Relaxed structures from a DFT study of Si on Ga's site next to a vacancy of Zn in InGaZnO4 (P2/m); Ga and Zn ordered in rows

They can include metastable forms, forms that only their symmetry keeps from distorting, and reference structures, such as a clean host or a free molecule. Many lattices were held, and may come from another functional. Learned potentials proposed many of the starting structures, and made any amorphous part.

A supercell with the defect (11 Ga, 12 In, 48 O, 1 Si and 11 Zn atoms, charge -1), relaxed in r2SCAN:
83
Lattice="1.6403 4.7527 -8.5799 1.5974 -6.6892 -8.6074 -9.9304 5.6838 -0.0275" pbc="T T T"
Ga -1.734 0.897 -17.159
O -0.089 -0.059 -16.948
O -5.011 2.828 -16.871
O -1.76 0.89 -15.045
O -6.624 3.878 -14.995
Ga -5.011 2.854 -14.755
Zn -0.056 -0.022 -14.616
O -3.345 -0.099 -12.824
O -5.071 2.847 -12.819
O 1.651 -2.858 -12.657
O -1.675 2.836 -12.653
O -6.725 5.663 -12.667
O -0.033 0.031 -12.619
In -0.077 -1.933 -11.711
In -4.973 0.903 -11.737
In -1.733 0.941 -11.572
In -3.352 3.744 -11.555
In -6.676 3.766 -11.638
In 1.59 0.944 -11.539
O -0.088 -3.86 -10.698
O -3.429 1.833 -10.697
O -1.711 -1.006 -10.626
O -5.07 4.688 -10.573
O -6.673 7.572 -10.591
O -5.025 -0.955 -10.517
O 1.595 -1.009 -10.468
O -6.692 1.83 -10.538
O -0.031 1.922 -10.477
O -1.654 4.758 -10.525
Si -6.729 1.814 -8.86
Zn -0.056 -3.83 -8.713
Zn 1.604 -6.631 -8.642
Ga -5.061 -0.927 -8.582
Zn -1.736 -0.945 -8.648
Zn -4.965 4.611 -8.605
Ga -1.684 4.737 -8.591
Zn -6.633 7.569 -8.614
Ga 1.587 -1.034 -8.541
O -8.151 1.078 -8.476
Ga -0.049 1.887 -8.532
O -6.75 3.439 -8.481
O -3.447 -1.951 -8.407
O -5.457 0.929 -8.392
O -8.339 6.558 -8.381
O -0.048 3.797 -8.33
O -4.938 6.623 -8.267
O -0.031 -1.929 -8.247
O -1.561 0.911 -8.194
O -3.242 3.877 -8.197
O -5.039 -0.965 -6.487
O -8.302 4.661 -6.497
O -0.022 1.897 -6.366
O -4.997 4.72 -6.38
O 0.047 -3.827 -6.34
O -1.633 -0.983 -6.28
O -1.685 4.744 -6.308
O -6.563 7.638 -6.319
Ga -1.684 0.945 -6.236
O -6.74 1.853 -6.179
Ga -3.302 3.76 -6.228
Ga -0.015 -1.933 -6.126
Zn -5.015 0.978 -6.084
O -3.304 1.888 -6.144
Zn -8.274 6.619 -6.082
Ga -4.956 6.615 -6.15
Zn -3.36 -1.923 -6.047
Ga -8.297 0.951 -5.982
Zn 0.011 3.833 -6.05
Zn -6.642 3.748 -5.949
O 0.022 -1.925 -4.172
O -1.646 0.909 -4.221
O -3.354 3.822 -4.2
O -8.24 6.641 -4.085
O -5.011 0.878 -4.033
O -6.621 3.809 -3.989
In -3.329 1.881 -3.169
In -1.67 -0.962 -3.093
In -0.037 1.881 -3.138
In -6.635 1.864 -3.015
In -8.285 4.742 -3.006
In -4.958 4.741 -3.007
O -0.036 0.011 -2.025
O -4.953 2.819 -1.915

A supercell with the defect (11 Ga, 12 In, 48 O, 1 Si and 11 Zn atoms, charge -1), relaxed in HSE06:
83
Lattice="1.6403 4.7527 -8.5799 1.5974 -6.6892 -8.6074 -9.9304 5.6838 -0.0275" pbc="T T T"
Ga -1.739 0.894 -17.166
O -0.096 -0.063 -16.957
O -5.01 2.826 -16.873
O -1.764 0.886 -15.041
O -6.618 3.882 -14.983
Ga -5.009 2.855 -14.744
Zn -0.055 -0.022 -14.609
O -3.352 -0.1 -12.82
O -5.076 2.844 -12.812
O -6.721 5.661 -12.658
O 1.652 -2.858 -12.637
O -0.032 0.031 -12.605
O -1.671 2.837 -12.647
In -0.079 -1.933 -11.714
In -4.973 0.902 -11.732
In -1.731 0.941 -11.58
In -3.352 3.744 -11.567
In -6.675 3.766 -11.632
In 1.591 0.945 -11.539
O -0.091 -3.858 -10.71
O -3.422 1.835 -10.723
O -1.715 -1.004 -10.641
O -5.063 4.687 -10.585
O -6.673 7.571 -10.603
O -5.025 -0.962 -10.525
O 1.597 -1.005 -10.47
O -6.691 1.831 -10.54
O -0.03 1.922 -10.485
O -1.655 4.756 -10.536
Si -6.738 1.809 -8.864
Zn -0.061 -3.825 -8.725
Zn -1.738 -0.943 -8.659
Zn 1.605 -6.636 -8.649
Ga -5.071 -0.936 -8.592
Zn -4.957 4.614 -8.611
Ga -1.682 4.739 -8.613
Zn -6.635 7.567 -8.622
Ga 1.577 -1.034 -8.548
O -8.16 1.075 -8.491
Ga -0.05 1.887 -8.543
O -6.757 3.434 -8.488
O -3.455 -1.955 -8.411
O -5.473 0.914 -8.405
O -8.346 6.556 -8.386
O -0.03 -1.927 -8.252
O -0.058 3.794 -8.338
O -4.935 6.629 -8.271
O -1.541 0.905 -8.186
O -3.231 3.903 -8.189
O -5.045 -0.97 -6.482
O -8.308 4.66 -6.495
O -0.023 1.899 -6.355
O -4.99 4.727 -6.372
O 0.055 -3.82 -6.323
O -1.623 -0.978 -6.27
O -1.686 4.743 -6.279
O -6.557 7.643 -6.313
Ga -1.678 0.95 -6.236
O -6.746 1.847 -6.188
O -3.294 1.898 -6.15
Ga -3.294 3.767 -6.225
Ga -0.013 -1.93 -6.118
Zn -5.012 0.977 -6.08
Zn -8.274 6.622 -6.074
Ga -4.955 6.618 -6.143
Zn -3.357 -1.923 -6.046
Ga -8.296 0.951 -5.967
Zn 0.011 3.833 -6.036
Zn -6.642 3.745 -5.947
O 0.021 -1.924 -4.165
O -1.65 0.912 -4.211
O -3.357 3.817 -4.189
O -8.24 6.643 -4.072
O -5.01 0.884 -4.023
O -6.622 3.805 -3.983
In -3.329 1.883 -3.167
In -1.668 -0.961 -3.098
In -0.04 1.879 -3.137
In -6.633 1.864 -3.011
In -8.284 4.74 -3.01
In -4.959 4.739 -3.014
O -0.035 0.007 -2.038
O -4.956 2.821 -1.919

A supercell with the defect (11 Ga, 12 In, 48 O, 1 Si and 11 Zn atoms, charge -1), relaxed in PBEsol:
83
Lattice="1.6403 4.7527 -8.5799 1.5974 -6.6892 -8.6074 -9.9304 5.6838 -0.0275" pbc="T T T"
Ga -1.734 0.9 -17.16
O -0.088 -0.055 -16.941
O -5.014 2.825 -16.866
O -1.76 0.89 -15.043
O -6.627 3.876 -14.994
Ga -5.012 2.852 -14.747
Zn -0.056 -0.023 -14.619
O -3.35 -0.098 -12.821
O -5.071 2.844 -12.812
O 1.653 -2.858 -12.654
O -1.675 2.838 -12.658
O -6.704 5.669 -12.674
O -0.034 0.03 -12.625
In -0.076 -1.932 -11.708
In -4.975 0.905 -11.72
In -1.733 0.941 -11.579
In -3.353 3.743 -11.562
In -6.674 3.765 -11.63
In 1.592 0.945 -11.549
O -0.094 -3.859 -10.699
O -3.422 1.834 -10.687
O -1.711 -1.004 -10.624
O -5.063 4.687 -10.567
O -6.676 7.573 -10.587
O -5.025 -0.967 -10.521
O 1.596 -1.002 -10.474
O -6.693 1.829 -10.522
O -0.033 1.919 -10.481
O -1.661 4.763 -10.53
Si -6.73 1.812 -8.821
Zn -0.061 -3.826 -8.719
Zn 1.603 -6.638 -8.642
Ga -5.064 -0.937 -8.586
Zn -1.731 -0.939 -8.648
Zn -4.96 4.619 -8.601
Ga -1.686 4.74 -8.593
Zn -6.637 7.569 -8.612
Ga 1.587 -1.03 -8.545
O -8.171 1.066 -8.472
Ga -0.051 1.885 -8.534
O -6.746 3.461 -8.482
O -3.441 -1.947 -8.401
O -5.432 0.92 -8.396
O -8.338 6.56 -8.377
O -0.049 3.798 -8.334
O -4.939 6.628 -8.269
O -0.03 -1.928 -8.249
O -1.567 0.916 -8.192
O -3.242 3.873 -8.196
O -5.038 -0.967 -6.482
O -8.302 4.665 -6.492
O -0.02 1.902 -6.368
O -5.002 4.721 -6.385
O 0.044 -3.825 -6.337
O -1.635 -0.983 -6.284
O -6.743 1.856 -6.275
O -1.68 4.745 -6.313
O -6.569 7.636 -6.321
Ga -1.682 0.948 -6.234
Ga -3.3 3.762 -6.229
Ga -0.016 -1.931 -6.125
Zn -5.018 0.975 -6.088
O -3.307 1.889 -6.129
Zn -8.277 6.621 -6.076
Ga -4.959 6.617 -6.145
Zn -3.359 -1.924 -6.05
Ga -8.295 0.952 -5.99
Zn -6.645 3.745 -5.95
Zn 0.012 3.833 -6.044
O 0.02 -1.924 -4.17
O -1.64 0.91 -4.219
O -3.352 3.828 -4.202
O -8.239 6.643 -4.082
O -5.025 0.882 -4.045
O -6.62 3.795 -3.997
In -3.33 1.881 -3.187
In -1.67 -0.961 -3.089
In -0.033 1.883 -3.122
In -6.632 1.864 -2.992
In -8.285 4.74 -3.013
In -4.957 4.74 -3.012
O -0.034 0.007 -2.022
O -4.948 2.821 -1.917

A supercell with the defect (11 Ga, 12 In, 48 O, 1 Si and 11 Zn atoms, charge -1), relaxed in RPBE:
83
Lattice="1.6403 4.7527 -8.5799 1.5974 -6.6892 -8.6074 -9.9304 5.6838 -0.0275" pbc="T T T"
Ga -1.735 0.899 -17.165
O -0.094 -0.064 -16.941
O -5.003 2.833 -16.876
O -1.765 0.895 -15.038
O -6.625 3.87 -14.989
Ga -5.006 2.852 -14.744
Zn -0.06 -0.02 -14.618
O -3.347 -0.088 -12.811
O -5.057 2.84 -12.805
O 1.655 -2.86 -12.665
O -1.687 2.834 -12.651
O -6.702 5.674 -12.685
O -0.038 0.035 -12.627
In -0.074 -1.932 -11.708
In -4.969 0.913 -11.693
In -1.74 0.944 -11.556
In -6.671 3.765 -11.639
In 1.592 0.945 -11.549
In -3.353 3.737 -11.534
O -0.095 -3.863 -10.694
O -1.705 -1.007 -10.614
O -3.422 1.833 -10.618
O -5.071 4.688 -10.562
O -6.677 7.575 -10.585
O -5.023 -0.964 -10.518
O 1.598 -1.006 -10.48
O -6.693 1.831 -10.51
O -0.035 1.921 -10.479
O -1.66 4.768 -10.526
Si -6.71 1.82 -8.81
Zn -0.059 -3.833 -8.713
Zn 1.604 -6.636 -8.641
Ga 1.591 -1.029 -8.551
Ga -5.052 -0.916 -8.584
Zn -1.739 -0.919 -8.637
Zn -4.954 4.595 -8.595
Ga -1.701 4.725 -8.586
Zn -6.636 7.569 -8.606
O -8.147 1.069 -8.461
Ga -0.071 1.883 -8.533
O -6.738 3.465 -8.478
O -3.441 -1.947 -8.407
O 1.582 0.878 -8.362
O -5.38 0.964 -8.408
O -0.033 -1.921 -8.259
O -0.048 3.797 -8.334
O -4.936 6.613 -8.282
O -1.637 0.963 -8.216
O -3.239 3.792 -8.221
O -5.037 -0.96 -6.479
O -8.3 4.668 -6.488
O 0.041 -3.827 -6.353
O -0.027 1.89 -6.37
O -4.991 4.722 -6.379
O -1.637 -0.978 -6.292
O -6.743 1.86 -6.302
O -1.69 4.742 -6.322
O -6.568 7.635 -6.323
Ga -1.694 0.95 -6.239
Ga -3.302 3.753 -6.232
Ga -0.015 -1.929 -6.128
Zn -5.022 0.979 -6.091
O -3.314 1.885 -6.102
Zn 0.012 3.83 -6.055
Zn -8.275 6.62 -6.071
Ga -4.956 6.618 -6.138
Zn -3.363 -1.922 -6.044
Ga -8.294 0.954 -6.004
Zn -6.641 3.749 -5.954
O 0.02 -1.924 -4.175
O -1.634 0.904 -4.223
O -3.351 3.836 -4.205
O -8.231 6.649 -4.078
O -5.033 0.871 -4.048
O -6.618 3.797 -3.999
In -3.331 1.879 -3.201
In -1.674 -0.962 -3.087
In -0.03 1.884 -3.119
In -6.631 1.863 -2.989
In -8.284 4.742 -3.011
In -4.955 4.742 -3.006
O -0.037 0.006 -2.018
O -4.941 2.819 -1.921
